Relaxed point defects in In5Ga2AlAs8 (P-4)

Each is one defect in a periodic cell, named by the atoms that it adds and removes. Nearby atoms may have rearranged, and its site needn't be the most stable one. Unless it was free, the lattice is the bulk crystal's, which may come from another functional.

One As vacancy (Al4As31Ga8In20, charge -3), loosely relaxed in r2SCAN:
63
Lattice="-11.8946 0 0 0 -11.8946 0 -5.9473 -5.9473 11.8536" pbc="T T T"
In -2.952 -8.913 0.021
In -6.062 -6.069 0.044
In -8.908 -2.96 0.004
In -9.796 -9.803 0.947
As -7.748 -7.578 1.519
As -4.404 -4.535 1.524
As -1.458 -1.298 1.467
As -4.396 -10.474 1.553
As -1.593 -7.308 1.588
As -10.306 -4.55 1.569
As -7.506 -1.386 1.563
Ga -8.909 -11.61 2.822
In -11.697 -8.854 2.843
Ga -2.909 -11.853 2.975
In -5.978 -8.876 2.996
Ga -8.872 -5.981 3.03
Ga -2.988 -5.898 3.003
In -11.862 -2.916 2.964
In -5.931 -2.941 2.957
As -4.409 -13.219 4.432
As -10.357 -13.117 4.364
As -13.29 -10.479 4.388
As -13.366 -4.558 4.448
As -7.368 -10.541 4.511
As -4.45 -7.264 4.469
As -10.402 -7.22 4.533
As -7.405 -4.574 4.469
In -14.856 -14.851 5.923
In -8.932 -14.795 5.857
Al -11.886 -11.887 5.883
Al -5.896 -11.89 5.919
In -14.824 -8.924 5.886
In -8.894 -8.902 5.893
Al -11.891 -5.898 5.943
Al -5.927 -5.922 5.937
As -13.222 -13.373 7.38
As -7.262 -13.379 7.364
As -4.541 -10.451 7.373
As -10.541 -10.392 7.353
As -13.224 -7.428 7.377
As -7.275 -7.437 7.373
As -10.581 -4.367 7.369
As -4.594 -4.435 7.385
In -8.933 -11.908 8.823
Ga -5.928 -8.976 8.781
Ga -11.889 -8.942 8.833
In -8.951 -5.923 8.776
Ga -11.987 -14.905 8.918
Ga -5.917 -14.826 8.891
In -14.91 -12.003 8.941
In -14.82 -5.914 8.872
As -7.415 -16.27 10.23
As -16.411 -7.575 10.203
As -10.496 -13.481 10.294
As -13.312 -10.354 10.296
As -7.341 -10.358 10.271
As -10.477 -7.499 10.262
As -13.554 -16.115 10.451
As -16.261 -13.731 10.49
In -17.595 -17.65 11.715
In -11.973 -17.78 11.764
In -17.772 -11.99 11.8
In -8.875 -8.89 11.834

One As vacancy (Al4As31Ga8In20, charge +1), relaxed in r2SCAN:
63
Lattice="-11.8946 0 0 0 -11.8946 0 -5.9473 -5.9473 11.8536" pbc="T T T"
In -11.733 -11.601 0.069
In -9.343 -9.161 0.192
As -7.654 -7.484 1.527
As -1.595 -7.335 1.501
As -4.374 -4.53 1.54
As -7.491 -1.436 1.548
As -1.472 -1.313 1.528
As -4.354 -10.481 1.565
As -10.321 -4.565 1.561
In -11.854 -8.923 2.828
Ga -2.941 -11.903 3.012
In -5.944 -8.91 2.953
Ga -8.899 -5.973 3.015
Ga -2.975 -5.941 3.017
In -11.896 -2.991 2.951
In -5.911 -2.992 3.038
Ga -8.589 -12.223 3.364
As -13.303 -10.542 4.394
As -10.404 -7.337 4.415
As -4.47 -7.29 4.445
As -10.436 -13.276 4.5
As -4.435 -13.22 4.48
As -7.366 -10.512 4.543
As -13.379 -4.595 4.451
As -7.442 -4.612 4.475
Al -11.885 -11.87 5.944
In -14.828 -8.907 5.857
In -8.945 -8.915 5.938
Al -11.914 -5.976 5.895
Al -5.935 -5.942 5.923
In -2.976 -2.987 5.913
Al -5.884 -11.881 5.984
In -8.935 -3.025 5.969
As -13.252 -13.384 7.358
As -7.295 -13.383 7.357
As -10.56 -10.384 7.392
As -4.545 -10.344 7.4
As -13.236 -7.452 7.364
As -7.295 -7.429 7.36
As -10.615 -4.483 7.405
As -4.612 -4.442 7.368
Ga -5.962 -14.844 8.819
In -14.848 -11.895 8.847
In -8.923 -11.89 8.815
Ga -11.903 -8.916 8.85
In -8.925 -5.959 8.829
In -14.86 -5.945 8.809
Ga -11.984 -14.86 8.88
Ga -5.945 -8.853 8.857
As -7.375 -16.244 10.262
As -16.424 -13.484 10.278
As -10.507 -13.454 10.257
As -13.327 -10.309 10.306
As -7.371 -10.296 10.252
As -10.493 -7.495 10.293
As -16.426 -7.419 10.333
As -13.459 -16.242 10.371
In -11.9 -17.779 11.832
In -8.949 -14.858 11.812
In -11.957 -11.941 11.85
In -5.951 -11.88 11.791
In -8.885 -8.868 11.836
In -14.919 -8.922 11.852

One As vacancy (Al4As31Ga8In20, charge -1), loosely relaxed in r2SCAN:
63
Lattice="-11.8946 0 0 0 -11.8946 0 -5.9473 -5.9473 11.8536" pbc="T T T"
In -0.042 -11.665 0.047
In -6.049 -6.021 0.004
In -8.914 -2.955 0.027
In -9.29 -9.601 0.754
As -1.618 -7.298 1.514
As -4.407 -4.548 1.549
As -4.393 -10.478 1.564
As -7.652 -7.501 1.578
As -10.315 -4.549 1.568
As -7.437 -1.45 1.563
As -1.545 -1.369 1.567
In -11.849 -9.021 2.644
Ga -8.774 -11.625 2.737
Ga -2.984 -11.882 3.027
In -5.929 -8.884 3.039
Ga -8.921 -5.98 3.037
Ga -2.966 -5.906 3.012
In -5.938 -2.993 3.036
In -11.832 -2.928 3.001
As -10.318 -13.083 4.321
As -13.318 -10.519 4.377
As -10.456 -7.38 4.377
As -13.36 -4.567 4.447
As -4.457 -13.228 4.496
As -7.359 -10.535 4.51
As -4.429 -7.254 4.481
As -7.459 -4.608 4.5
In -8.95 -14.779 5.873
Al -11.86 -11.893 5.86
In -14.817 -8.918 5.889
In -8.913 -8.922 5.877
Al -11.909 -5.982 5.881
Al -5.935 -5.928 5.941
In -14.859 -2.973 5.921
Al -5.908 -11.858 5.98
As -10.551 -10.393 7.35
As -10.612 -4.425 7.337
As -13.23 -13.372 7.352
As -7.268 -13.377 7.388
As -4.54 -10.368 7.43
As -13.232 -7.438 7.389
As -7.286 -7.437 7.359
As -4.603 -4.433 7.385
In -8.926 -11.887 8.812
Ga -11.886 -8.943 8.833
In -8.939 -5.923 8.759
Ga -12.011 -14.881 8.888
Ga -5.896 -14.812 8.888
In -14.889 -11.974 8.91
Ga -5.942 -8.862 8.872
In -14.858 -5.924 8.857
As -7.436 -16.207 10.231
As -10.437 -7.519 10.241
As -10.524 -13.456 10.255
As -13.334 -10.324 10.29
As -7.332 -10.342 10.274
As -13.471 -16.244 10.447
As -16.438 -7.414 10.374
As -16.264 -13.681 10.471
In -17.768 -11.96 11.787
In -8.896 -8.931 11.833
In -11.886 -5.967 11.799
In -8.975 -14.834 11.85

One As vacancy (Al4As31Ga8In20, charge -2, atomic moments summing to 0.5 μB), relaxed in r2SCAN:
63
Lattice="-11.8946 0 0 0 -11.8946 0 -5.9473 -5.9473 11.8536" pbc="T T T"
In -2.985 -8.908 0.007
In -6.065 -6.057 0.021
In -8.905 -2.965 0.016
In -9.589 -9.74 0.907
As -7.724 -7.559 1.544
As -1.604 -7.298 1.541
As -4.409 -4.547 1.532
As -1.489 -1.323 1.501
As -4.396 -10.478 1.555
As -10.313 -4.551 1.565
As -7.468 -1.425 1.566
Ga -8.84 -11.645 2.803
In -11.77 -8.89 2.777
Ga -2.934 -11.864 2.991
In -5.96 -8.883 3.01
Ga -8.89 -5.973 3.031
Ga -2.98 -5.902 3.004
In -5.925 -2.967 2.999
In -11.851 -2.92 2.973
As -10.34 -13.11 4.349
As -13.294 -10.492 4.378
As -13.364 -4.562 4.442
As -4.42 -13.219 4.457
As -7.362 -10.541 4.514
As -10.414 -7.28 4.477
As -4.444 -7.26 4.467
As -7.426 -4.588 4.484
In -14.855 -14.859 5.92
In -8.947 -14.796 5.871
Al -11.87 -11.888 5.872
Al -5.896 -11.876 5.944
In -14.821 -8.917 5.88
In -8.895 -8.913 5.894
Al -11.902 -5.931 5.918
Al -5.927 -5.924 5.938
As -13.227 -13.37 7.365
As -7.266 -13.378 7.368
As -10.545 -10.392 7.351
As -4.539 -10.407 7.391
As -13.228 -7.432 7.38
As -7.275 -7.434 7.37
As -10.607 -4.394 7.367
As -4.596 -4.433 7.383
In -8.928 -11.899 8.814
Ga -11.888 -8.943 8.832
Ga -5.93 -8.922 8.824
In -8.945 -5.924 8.771
Ga -12.016 -14.888 8.917
Ga -5.908 -14.813 8.884
In -14.906 -11.986 8.917
In -14.836 -5.918 8.863
As -7.418 -16.242 10.227
As -10.508 -13.473 10.276
As -13.322 -10.344 10.289
As -7.34 -10.348 10.27
As -16.414 -7.508 10.277
As -10.463 -7.506 10.252
As -13.548 -16.169 10.472
As -16.253 -13.708 10.467
In -17.703 -17.622 11.798
In -17.765 -11.976 11.777
In -8.889 -8.907 11.832
In -11.941 -5.92 11.778

One Ga vacancy (Al4As32Ga7In20, charge -3), loosely relaxed in r2SCAN:
63
Lattice="-11.8946 0 0 0 -11.8946 0 -5.9473 -5.9473 11.8536" pbc="T T T"
As -4.38 -4.525 1.525
As -7.521 -1.42 1.527
As -10.316 -10.487 1.587
As -4.374 -10.475 1.582
As -7.523 -7.365 1.58
As -1.584 -7.355 1.581
As -10.33 -4.54 1.573
As -1.58 -1.416 1.564
Ga -8.89 -11.922 3.023
Ga -2.95 -11.876 3.038
In -11.9 -8.923 3.034
In -5.945 -8.918 3.029
Ga -8.947 -5.974 3.038
Ga -3.001 -5.921 3.022
In -11.905 -2.98 3.01
In -5.951 -2.975 2.978
As -10.404 -13.248 4.472
As -4.46 -13.241 4.469
As -13.375 -10.556 4.511
As -7.43 -10.556 4.493
As -10.415 -7.298 4.508
As -4.449 -7.293 4.498
As -13.381 -4.614 4.49
As -7.434 -4.613 4.471
In -14.863 -14.863 5.934
Al -5.928 -11.893 5.944
Al -5.959 -5.96 5.947
In -8.919 -2.984 5.927
Al -11.816 -11.858 5.982
In -8.999 -9.011 5.986
In -14.77 -8.839 6.006
Al -11.955 -6.009 6.006
As -13.238 -13.38 7.384
As -7.297 -13.38 7.387
As -4.579 -10.389 7.374
As -7.323 -7.453 7.379
As -10.551 -4.455 7.38
As -4.597 -4.464 7.392
As -10.743 -10.248 7.493
As -13.031 -7.61 7.544
In -9.019 -11.814 8.723
In -14.772 -6.03 8.74
Ga -11.897 -14.87 8.846
Ga -5.949 -14.87 8.839
Ga -5.952 -8.925 8.834
In -14.809 -11.828 8.913
In -8.982 -6.005 8.915
As -13.174 -10.18 10.126
As -10.646 -7.637 10.109
As -13.314 -16.292 10.29
As -7.37 -16.274 10.292
As -16.425 -13.458 10.283
As -10.487 -13.433 10.279
As -7.412 -10.315 10.271
As -16.396 -7.526 10.274
In -14.865 -14.88 11.848
In -8.939 -14.849 11.844
In -5.978 -11.878 11.834
In -12.003 -11.825 11.782
In -14.808 -9.028 11.785
In -9.008 -8.809 11.766
In -17.821 -5.962 11.84
In -11.796 -6.004 11.787

One Ga vacancy (Al4As32Ga7In20, charge -2, atomic moments summing to 0.6 μB), relaxed in r2SCAN:
63
Lattice="-11.8946 0 0 0 -11.8946 0 -5.9473 -5.9473 11.8536" pbc="T T T"
As -4.37 -4.533 1.549
As -7.528 -1.41 1.548
As -10.322 -10.484 1.579
As -4.365 -10.468 1.584
As -7.523 -7.366 1.579
As -1.584 -7.358 1.577
As -10.332 -4.551 1.566
As -1.582 -1.413 1.558
Ga -8.9 -11.911 3.032
Ga -2.947 -11.875 3.038
In -11.903 -8.925 3.039
In -5.944 -8.922 3.032
Ga -8.942 -5.973 3.039
Ga -2.99 -5.931 3.031
In -11.904 -2.983 2.999
In -5.951 -2.976 2.989
As -10.409 -13.254 4.46
As -4.454 -13.235 4.473
As -13.375 -10.558 4.523
As -7.432 -10.554 4.496
As -10.416 -7.294 4.512
As -4.448 -7.295 4.497
As -13.382 -4.605 4.484
As -7.438 -4.616 4.48
In -14.862 -14.865 5.933
Al -5.924 -11.89 5.945
Al -5.957 -5.965 5.945
In -8.923 -2.98 5.927
Al -11.795 -11.856 5.974
In -9.01 -9.023 5.983
In -14.762 -8.825 6.003
Al -11.975 -6.01 5.991
As -13.221 -13.376 7.378
As -7.293 -13.383 7.381
As -4.575 -10.369 7.372
As -7.328 -7.469 7.375
As -10.573 -4.459 7.374
As -4.6 -4.465 7.388
As -10.737 -10.263 7.497
As -13.041 -7.591 7.543
In -9.015 -11.819 8.696
In -14.772 -6.024 8.716
Ga -5.949 -14.872 8.818
Ga -5.95 -8.922 8.845
Ga -11.897 -14.869 8.853
In -14.803 -11.828 8.855
In -8.991 -6.008 8.854
As -13.196 -10.212 10.215
As -10.63 -7.614 10.192
As -13.323 -16.295 10.279
As -7.379 -16.287 10.279
As -16.417 -13.451 10.275
As -10.473 -13.429 10.266
As -7.42 -10.323 10.257
As -16.388 -7.512 10.263
In -14.861 -14.877 11.842
In -8.937 -14.853 11.831
In -11.952 -11.853 11.813
In -5.979 -11.878 11.822
In -14.829 -8.983 11.809
In -8.99 -8.852 11.788
In -17.824 -5.965 11.832
In -11.839 -5.978 11.817

One Al vacancy (Al3As32Ga8In20, charge -3), loosely relaxed in r2SCAN:
63
Lattice="-11.8946 0 0 0 -11.8946 0 -5.9473 -5.9473 11.8536" pbc="T T T"
In -11.895 -11.892 0.022
In -5.937 -11.885 0.009
In -8.947 -8.939 0
In -2.95 -2.956 -0.001
As -10.315 -10.485 1.598
As -4.363 -10.475 1.589
As -7.52 -7.364 1.557
As -1.563 -7.377 1.585
As -10.327 -4.531 1.575
As -4.368 -4.535 1.56
As -7.514 -1.42 1.568
As -1.576 -1.41 1.596
In -5.96 -8.928 3.03
Ga -8.926 -5.96 3.025
Ga -2.958 -5.939 3.033
In -5.935 -2.972 3.02
Ga -8.97 -11.986 3.082
Ga -2.902 -11.818 3.108
In -11.968 -9.011 3.1
In -11.814 -2.9 3.077
As -4.449 -13.238 4.483
As -7.454 -10.558 4.487
As -10.409 -7.309 4.473
As -4.444 -7.298 4.488
As -13.375 -4.581 4.476
As -7.442 -4.606 4.483
As -10.557 -13.063 4.598
As -13.205 -10.748 4.651
In -8.998 -14.789 5.814
In -14.782 -9.007 5.833
Al -5.947 -11.898 5.936
Al -5.943 -5.951 5.931
Al -11.892 -5.949 5.926
In -14.813 -14.82 5.997
In -8.979 -8.969 5.998
As -13.102 -13.279 7.224
As -10.712 -10.477 7.234
As -7.328 -13.385 7.365
As -4.58 -10.399 7.367
As -13.231 -7.46 7.371
As -7.282 -7.45 7.376
As -10.563 -4.419 7.358
As -4.615 -4.442 7.376
In -14.793 -11.977 8.743
In -9.009 -11.803 8.734
Ga -5.974 -14.853 8.828
Ga -12.003 -14.823 8.772
Ga -11.797 -8.952 8.792
Ga -5.93 -8.938 8.832
In -14.865 -5.962 8.808
In -8.926 -5.92 8.799
As -10.488 -13.462 10.235
As -13.309 -10.324 10.249
As -13.325 -16.285 10.287
As -7.376 -16.267 10.294
As -16.419 -13.455 10.266
As -7.378 -10.339 10.269
As -16.42 -7.517 10.289
As -10.458 -7.492 10.286
In -8.951 -14.839 11.844
In -11.892 -11.894 11.817
In -5.95 -11.899 11.849
In -14.847 -8.945 11.844

One Al vacancy (Al3As32Ga8In20, charge -2, atomic moments summing to 0.6 μB), relaxed in r2SCAN:
63
Lattice="-11.8946 0 0 0 -11.8946 0 -5.9473 -5.9473 11.8536" pbc="T T T"
In -11.896 -11.891 0.021
In -5.934 -11.889 -0.001
In -8.945 -8.942 0.001
In -8.911 -2.986 0.001
In -2.947 -2.956 0.004
As -10.32 -10.488 1.609
As -4.367 -10.478 1.583
As -7.523 -7.368 1.563
As -1.563 -7.375 1.587
As -10.332 -4.534 1.575
As -4.365 -4.529 1.567
As -7.51 -1.411 1.565
As -1.571 -1.406 1.608
In -5.954 -8.93 3.026
Ga -8.928 -5.961 3.023
Ga -2.955 -5.938 3.03
In -5.941 -2.971 3.02
Ga -8.97 -11.994 3.076
Ga -2.904 -11.805 3.097
In -11.989 -9.019 3.095
In -11.799 -2.896 3.077
As -4.447 -13.22 4.477
As -7.455 -10.569 4.484
As -10.429 -7.31 4.464
As -4.442 -7.296 4.481
As -13.363 -4.578 4.477
As -7.442 -4.61 4.478
As -10.547 -13.066 4.6
As -13.222 -10.738 4.652
In -8.992 -14.788 5.787
In -14.787 -9.005 5.811
In -14.813 -14.813 5.944
Al -5.944 -11.896 5.946
In -8.982 -8.969 5.941
Al -5.942 -5.955 5.909
Al -11.892 -5.949 5.938
As -13.137 -13.302 7.308
As -10.67 -10.461 7.312
As -10.548 -4.411 7.345
As -7.327 -13.399 7.354
As -4.578 -10.386 7.361
As -13.245 -7.466 7.36
As -7.295 -7.455 7.367
As -4.605 -4.44 7.365
Ga -5.966 -14.855 8.814
Ga -11.955 -14.842 8.793
In -14.821 -11.941 8.77
In -8.979 -11.847 8.759
Ga -11.842 -8.938 8.807
Ga -5.936 -8.939 8.823
In -14.862 -5.96 8.802
In -8.927 -5.92 8.789
As -13.325 -16.282 10.281
As -7.372 -16.266 10.284
As -16.428 -13.464 10.271
As -10.479 -13.467 10.254
As -13.318 -10.318 10.262
As -7.375 -10.335 10.269
As -16.426 -7.515 10.281
As -10.451 -7.495 10.281
In -11.893 -11.892 11.826
In -5.951 -11.902 11.85
In -8.937 -14.849 11.852

One In vacancy (Al4As32Ga8In19, charge -3), loosely relaxed in r2SCAN:
63
Lattice="-11.8946 0 0 0 -11.8946 0 -5.9473 -5.9473 11.8536" pbc="T T T"
In -2.973 -8.921 0.004
In -11.801 -11.807 0.079
In -6.042 -6.028 0.079
As -10.09 -10.283 1.365
As -7.767 -7.515 1.389
As -4.415 -10.469 1.562
As -1.54 -7.365 1.567
As -10.318 -4.551 1.568
As -4.378 -4.549 1.565
As -7.531 -1.381 1.559
As -1.569 -1.395 1.566
In -11.792 -8.999 2.91
In -6.06 -8.838 2.908
Ga -2.987 -11.873 3.016
Ga -9.019 -11.825 2.951
Ga -8.829 -5.989 2.971
Ga -2.957 -5.961 3.02
In -11.891 -2.984 2.994
In -5.954 -2.955 2.985
As -7.443 -10.556 4.447
As -10.399 -7.288 4.446
As -10.414 -13.234 4.474
As -4.463 -13.23 4.477
As -13.359 -10.537 4.459
As -4.481 -7.304 4.452
As -13.375 -4.61 4.486
As -7.417 -4.599 4.483
In -14.867 -14.866 5.934
In -8.914 -14.862 5.928
Al -11.91 -11.909 5.936
Al -5.962 -11.878 5.93
In -8.918 -8.921 5.891
In -2.975 -8.923 5.913
Al -11.869 -5.97 5.928
Al -5.924 -5.939 5.936
As -13.235 -13.393 7.395
As -7.267 -13.395 7.4
As -10.551 -10.394 7.37
As -4.587 -10.421 7.397
As -13.25 -7.432 7.388
As -7.286 -7.449 7.373
As -10.559 -4.447 7.385
As -4.607 -4.445 7.389
In -8.925 -11.901 8.843
Ga -11.907 -8.928 8.839
Ga -5.932 -8.919 8.847
In -8.915 -5.943 8.836
Ga -11.971 -14.943 8.907
Ga -5.851 -14.803 8.932
In -14.935 -12.006 8.931
In -14.802 -5.857 8.899
As -7.35 -16.277 10.289
As -10.497 -13.463 10.288
As -13.317 -10.352 10.283
As -7.334 -10.353 10.306
As -16.418 -7.486 10.282
As -10.508 -7.49 10.294
As -13.57 -16.011 10.441
As -16.143 -13.757 10.509
In -12.02 -17.712 11.753
In -17.714 -12.024 11.767
In -14.868 -8.92 11.849
In -8.922 -8.918 11.844

One In vacancy (Al4As32Ga8In19, charge -2, atomic moments summing to 0.6 μB), relaxed in r2SCAN:
63
Lattice="-11.8946 0 0 0 -11.8946 0 -5.9473 -5.9473 11.8536" pbc="T T T"
In -11.798 -11.793 0.014
In -2.977 -8.917 0.01
In -6.049 -6.041 0.011
In -8.924 -2.971 0.008
As -4.421 -10.483 1.547
As -10.134 -10.293 1.461
As -7.726 -7.527 1.462
As -7.52 -1.365 1.543
As -1.541 -7.35 1.554
As -10.325 -4.563 1.56
As -4.403 -4.56 1.551
As -1.55 -1.384 1.553
In -6.022 -8.881 2.947
Ga -2.988 -11.875 3
Ga -8.962 -11.836 2.98
In -11.836 -8.955 2.954
Ga -8.876 -5.991 2.99
Ga -2.963 -5.959 3.008
In -11.887 -2.986 2.988
In -5.963 -2.952 2.973
As -10.41 -13.231 4.463
As -4.459 -13.234 4.469
As -7.427 -10.56 4.475
As -13.375 -10.548 4.461
As -10.414 -7.278 4.471
As -4.471 -7.299 4.456
As -13.384 -4.606 4.479
As -7.419 -4.604 4.468
In -14.866 -14.864 5.941
In -8.906 -14.861 5.92
Al -11.905 -11.907 5.932
Al -5.947 -11.889 5.94
In -8.919 -8.919 5.903
In -2.979 -8.929 5.922
Al -11.886 -5.957 5.943
Al -5.927 -5.941 5.933
As -13.229 -13.391 7.398
As -7.266 -13.397 7.4
As -10.554 -10.398 7.376
As -4.591 -10.419 7.405
As -13.254 -7.439 7.39
As -7.284 -7.444 7.38
As -4.604 -4.452 7.393
As -10.553 -4.438 7.378
In -8.921 -11.903 8.842
Ga -11.906 -8.932 8.842
In -8.916 -5.938 8.838
Ga -11.978 -14.961 8.894
Ga -5.841 -14.794 8.919
In -14.948 -12.012 8.921
Ga -5.933 -8.916 8.851
In -14.774 -5.841 8.9
As -7.351 -16.249 10.278
As -10.503 -13.486 10.273
As -13.342 -10.351 10.276
As -7.335 -10.352 10.302
As -16.395 -7.478 10.273
As -10.5 -7.496 10.29
As -13.553 -16.004 10.453
As -16.158 -13.744 10.502
In -12.013 -17.713 11.721
In -17.716 -12.023 11.744
In -8.919 -8.922 11.83

One interstitial As atom (Al4As33Ga8In20, charge +1), loosely relaxed in r2SCAN:
65
Lattice="-11.8946 0 0 0 -11.8946 0 -5.9473 -5.9473 11.8536" pbc="T T T"
In -0.016 -11.879 0.029
In -3.067 -8.975 0.018
In -5.964 -5.94 0.02
In -0.016 -5.93 0.001
In -8.867 -2.902 0.003
In -8.826 -9.019 0.071
In -2.981 -2.961 0.08
As -6.59 -11.205 1.255
As -10.316 -10.516 1.617
As -7.502 -7.359 1.614
As -1.614 -7.375 1.553
As -10.311 -4.487 1.555
As -4.376 -4.547 1.6
As -1.581 -1.398 1.613
As -4.356 -10.415 1.876
As -7.538 -1.475 1.853
In -11.889 -8.888 2.981
Ga -8.952 -5.937 3.004
Ga -2.94 -5.937 3.041
In -11.893 -2.977 3.026
Ga -2.936 -11.952 3.153
Ga -9.011 -11.907 3.192
In -5.957 -8.771 3.237
In -5.859 -3.041 3.151
As -13.362 -10.498 4.466
As -10.416 -7.279 4.474
As -13.374 -4.593 4.494
As -7.487 -4.623 4.48
As -10.479 -13.262 4.558
As -4.457 -13.236 4.574
As -7.452 -10.54 4.558
As -4.4 -7.183 4.579
In -8.909 -14.856 5.937
Al -11.933 -11.845 5.913
In -2.98 -8.943 5.933
Al -11.895 -5.948 5.929
Al -5.995 -5.909 5.928
In -14.859 -14.881 5.967
Al -5.965 -11.881 6.005
In -8.946 -8.903 5.952
As -13.292 -13.279 7.332
As -4.735 -4.372 7.338
As -7.308 -13.384 7.429
As -10.555 -10.437 7.354
As -4.608 -10.385 7.423
As -13.24 -7.461 7.364
As -7.24 -7.463 7.355
As -10.551 -4.436 7.361
In -15.055 -6.008 8.622
Ga -11.892 -14.739 8.678
In -8.825 -5.912 8.724
Ga -11.905 -8.998 8.76
Ga -5.961 -14.823 8.918
In -14.907 -11.894 8.897
In -8.946 -11.901 8.864
Ga -5.953 -8.929 8.882
As -13.614 -16.045 9.815
As -10.314 -7.651 10.07
As -7.396 -16.274 10.318
As -10.527 -13.478 10.292
As -13.304 -10.304 10.299
As -7.408 -10.309 10.307
As -16.435 -7.494 10.304
As -16.4 -13.486 10.379
In -11.976 -5.882 10.73

One interstitial As atom (Al4As33Ga8In20, charge -1), loosely relaxed in r2SCAN:
65
Lattice="-11.8946 0 0 0 -11.8946 0 -5.9473 -5.9473 11.8536" pbc="T T T"
In -5.935 -11.9 0.018
In -2.957 -8.922 0.01
In -8.911 -2.961 0.002
As -10.233 -10.505 1.451
As -1.577 -7.261 1.488
As -1.547 -1.411 1.517
As -4.394 -10.457 1.564
As -7.499 -7.312 1.589
As -10.269 -4.501 1.619
As -4.372 -4.522 1.567
As -7.512 -1.415 1.581
In -11.721 -8.759 2.685
Ga -3.082 -12.004 2.892
Ga -8.899 -11.872 3.03
In -5.957 -8.905 3.03
Ga -2.949 -5.905 3.033
In -5.997 -3.034 3.019
In -11.892 -2.945 3.022
Ga -8.833 -5.877 3.082
As -10.34 -7.213 4.444
As -4.55 -13.317 4.463
As -10.409 -13.188 4.465
As -7.44 -10.529 4.498
As -4.442 -7.264 4.46
As -13.368 -4.582 4.495
As -7.408 -4.581 4.559
As -14.162 -11.348 4.997
As -12.343 -9.554 4.972
In -14.84 -14.82 5.949
In -8.932 -14.815 5.937
Al -5.927 -11.879 5.938
Al -11.853 -11.812 5.927
In -14.857 -8.859 5.927
In -8.972 -8.92 5.946
Al -11.883 -5.971 5.931
Al -5.899 -5.94 5.98
As -13.144 -13.408 7.422
As -7.275 -13.365 7.395
As -4.636 -10.334 7.408
As -7.278 -7.441 7.379
As -10.544 -4.444 7.362
As -4.562 -4.432 7.418
As -10.464 -10.438 7.516
As -13.256 -7.38 7.464
Ga -5.926 -14.844 8.834
In -14.831 -11.867 8.772
In -8.905 -5.928 8.805
Ga -11.87 -14.899 8.865
In -8.846 -11.897 8.931
Ga -11.871 -8.908 8.853
Ga -5.973 -8.911 8.867
In -14.832 -5.886 8.919
As -13.254 -16.232 10.34
As -7.359 -16.25 10.27
As -10.446 -13.49 10.292
As -16.393 -13.418 10.26
As -13.303 -10.314 10.293
As -7.342 -10.303 10.342
As -16.41 -7.515 10.277
As -10.458 -7.484 10.283
In -14.812 -14.795 11.821
In -11.863 -11.898 11.83
In -8.931 -8.916 11.844
In -5.93 -5.946 11.79
In -17.759 -11.829 11.852

One interstitial As atom (Al4As33Ga8In20, charge -3), loosely relaxed in r2SCAN:
65
Lattice="-11.8946 0 0 0 -11.8946 0 -5.9473 -5.9473 11.8536" pbc="T T T"
In -2.98 -8.811 0.022
In -5.937 -5.915 0.037
In -8.927 -2.816 0.02
In -5.968 -11.877 0.052
In -9.007 -8.933 0.083
In -11.884 -5.903 0.07
In -0.408 -11.491 0.324
As -9.755 -11.387 0.667
As -4.332 -10.477 1.598
As -7.484 -7.341 1.574
As -1.577 -7.28 1.638
As -10.241 -4.5 1.589
As -4.333 -4.538 1.565
As -1.661 -1.494 1.634
As -7.429 -1.433 1.712
In -12.487 -9.628 2.395
As -9.948 -9.412 2.703
In -5.938 -8.941 3.033
In -11.871 -2.987 3.012
In -5.878 -3.031 3.033
Ga -3.049 -11.984 3.127
Ga -8.947 -11.733 3.066
Ga -8.878 -5.947 3.103
Ga -2.968 -5.905 3.071
As -10.415 -7.273 4.444
As -10.415 -13.186 4.461
As -4.458 -7.27 4.502
As -13.365 -4.589 4.523
As -7.369 -4.602 4.516
As -4.481 -13.323 4.571
As -13.509 -10.635 4.599
As -7.307 -10.579 4.593
In -8.874 -14.814 5.866
In -8.887 -8.86 5.862
Al -11.848 -5.951 5.925
In -14.81 -14.862 6.003
Al -11.893 -11.885 5.96
Al -5.859 -11.9 6.019
In -14.86 -8.88 5.971
Al -5.914 -5.941 5.997
As -10.517 -4.403 7.303
As -13.185 -13.381 7.449
As -7.276 -13.369 7.4
As -10.528 -10.354 7.352
As -4.537 -10.409 7.44
As -7.24 -7.475 7.406
As -13.22 -7.402 7.409
As -4.562 -4.443 7.435
In -8.94 -5.96 8.74
Ga -11.815 -14.901 8.843
In -8.915 -11.859 8.828
Ga -11.884 -8.922 8.843
Ga -5.954 -14.869 8.853
In -14.814 -11.888 8.914
Ga -5.86 -8.93 8.882
In -14.865 -5.971 8.945
As -7.507 -16.211 10.184
As -13.264 -16.212 10.292
As -16.445 -13.448 10.325
As -10.488 -13.4 10.267
As -13.304 -10.264 10.346
As -7.346 -10.321 10.291
As -10.48 -7.485 10.276
As -16.55 -7.417 10.361
In -8.929 -8.927 11.826
